Relaxed surfaces of CuBe2BS4 (I-4)

Miller indices refer to the conventional cell with roughly a = 4.9 Å, c = 9.7 Å. A slab's termination, or an adsorbate's site, needn't be the most stable one. Unless it was free, the lattice is the bulk crystal's, which may come from another functional.

A (102) slab (6 B, 12 Be, 6 Cu and 24 S atoms), relaxed in r2SCAN with the first 16 atoms held:
48
Lattice="4.8417 0 0 0 13.7481 0 0 0 22.9773" pbc="T T F"
S 1.188 3.535 10.507
Be 2.421 1.786 10.671
Be 2.421 5.223 10.671
S 1.349 7.023 10.72
B 2.421 8.66 10.671
S 1.233 10.215 10.703
Cu 2.421 12.097 10.671
S 1.072 0.117 10.752
S 3.609 8.704 12.225
B 0 0.08 12.389
S 3.654 1.636 12.422
Cu 0 3.517 12.389
Be 0 6.954 12.389
Be 0 10.392 12.389
S 3.769 12.192 12.439
S 3.493 5.286 12.47
S 1.406 6.966 6.809
S 1.255 13.51 7.213
S 0.904 3.598 7.251
S 1.247 10.435 7.26
Cu 2.089 1.754 7.563
Be 2.064 5.249 7.616
Be 2.111 8.6 7.628
B 2.113 12.007 7.79
Cu 0.201 6.929 8.733
S 3.644 12.086 8.799
Be 0.02 0.119 8.902
B 4.829 3.507 8.911
S 3.754 1.868 8.981
S 3.676 5.109 8.984
Be 4.806 10.315 8.971
S 3.531 8.656 9.066
S 1.189 0.118 13.976
B 2.385 5.251 14.101
S 1.255 6.857 14.099
Be 2.406 12.165 14.145
Be 2.517 1.796 14.223
S 1.36 3.618 14.159
S 1.069 10.391 14.181
Cu 2.582 8.687 14.272
Be 4.532 3.562 15.36
Be 4.559 7.005 15.384
B 4.457 10.326 15.378
Cu 4.441 13.74 15.536
S 3.468 5.326 15.707
S 3.509 11.796 15.92
S 3.561 1.949 15.983
S 3.889 8.754 16.135

A (110) slab (6 B, 12 Be, 6 Cu and 24 S atoms), relaxed in r2SCAN:
48
Lattice="6.8472 0 0 0 9.7592 0 0 0 24.4108" pbc="T T F"
S 6.715 3.803 6.837
S 2.875 8.693 6.862
B 2.247 7.442 7.761
Be 6.694 2.225 7.908
Be 6.621 4.73 8.556
S 4.969 1.292 8.666
S 1.675 6.149 8.726
Be 3.359 9.739 8.721
S 5.3 6.301 8.805
S 1.753 1.382 8.855
Cu 3.557 5.018 9.024
Cu 6.782 0.168 9.119
S 0.072 3.544 10.361
S 3.556 8.425 10.381
Be 5.106 2.334 10.498
B 1.666 2.403 10.47
S 3.296 3.503 10.545
B 5.169 7.227 10.453
Be 1.778 7.314 10.599
S 6.777 8.361 10.602
S 1.617 1.271 12.078
S 5.054 6.145 12.078
Cu 0.003 4.831 12.206
Be 3.43 4.832 12.185
Cu 3.421 9.71 12.205
Be 6.841 9.711 12.225
S 5.217 1.266 12.333
S 1.807 6.151 12.333
Be 1.646 2.434 13.812
S 3.494 3.481 13.809
Be 5.164 7.213 13.912
B 1.758 7.283 13.941
S 0.127 8.382 13.866
B 5.102 2.347 13.958
S 6.714 3.545 14.03
S 3.351 8.423 14.05
Cu 3.489 5.048 15.292
Cu 6.714 0.138 15.387
S 4.971 1.421 15.606
S 1.671 6.261 15.555
S 1.749 1.27 15.685
Be 0.065 4.86 15.69
S 5.302 6.171 15.745
Be 3.649 9.61 15.855
Be 3.576 7.105 16.503
B 1.177 2.562 16.65
S 0.549 3.814 17.549
S 3.556 8.683 17.574

A (103) slab (4 B, 8 Be, 4 Cu and 16 S atoms), relaxed in r2SCAN with the first 12 atoms held:
32
Lattice="4.8417 0 0 -2.4208 8.7496 0 0 0 24.6031" pbc="T T F"
Be 2.421 8.101 10.445
S 3.609 1.099 10.628
Be 0 2.721 11.12
S -1.072 4.477 11.523
B 0 6.091 11.795
S -1.188 7.61 12.133
Cu 2.421 0.712 12.47
S 1.072 2.43 12.898
Be 2.421 4.082 13.145
S 1.188 5.83 13.329
Be 2.421 7.452 13.82
S 3.769 0.458 14.223
S 3.191 1.857 7.386
Cu -0.089 0.449 7.476
S -1.021 5.17 7.632
Be -0.391 3.345 8.125
Be -0.227 6.56 8.747
S -1.062 8.442 8.803
B 2.416 1.375 9.089
S 1.239 2.924 9.431
Cu 2.637 4.76 9.554
S 1.141 6.412 10.204
B 0.003 2.031 14.535
S 3.691 3.621 14.801
Cu 0.133 5.402 15.343
S -1.354 7.113 15.56
Be 2.397 0.108 15.935
S 1.088 1.818 16.111
Be 2.159 3.544 16.126
B 2.001 6.853 16.74
S 1.472 5.132 17.156
S 1.127 8.212 17.507

A (101) slab (3 B, 6 Be, 3 Cu and 12 S atoms), relaxed in r2SCAN with the first 8 atoms held:
24
Lattice="4.8417 0 0 -2.4208 5.4471 0 0 0 26.5272" pbc="T T F"
S 1.233 1.52 11.407
B 2.421 0.034 11.867
S -1.072 3.943 12.431
Be 0 2.219 12.951
S 3.609 0.567 13.328
Be 2.421 4.405 14.036
S 1.072 2.848 14.639
Cu 2.421 1.144 15.12
S 1.398 3.795 7.189
S 1.263 0.733 8.021
B 2.098 2.408 8.07
Be -0.012 4.474 8.508
S -1.17 2.729 9.018
Be -0.028 1.07 9.647
S 1.038 5.005 10.316
Cu 2.409 3.304 10.777
S -1.185 4.808 15.76
B -0.008 3.339 16.155
S 3.821 1.755 16.774
Be 0.128 0.067 17.388
S 1.24 3.807 17.638
Be 2.164 2.008 17.952
Cu -0.046 4.715 19.018
S 1.016 0.843 19.143
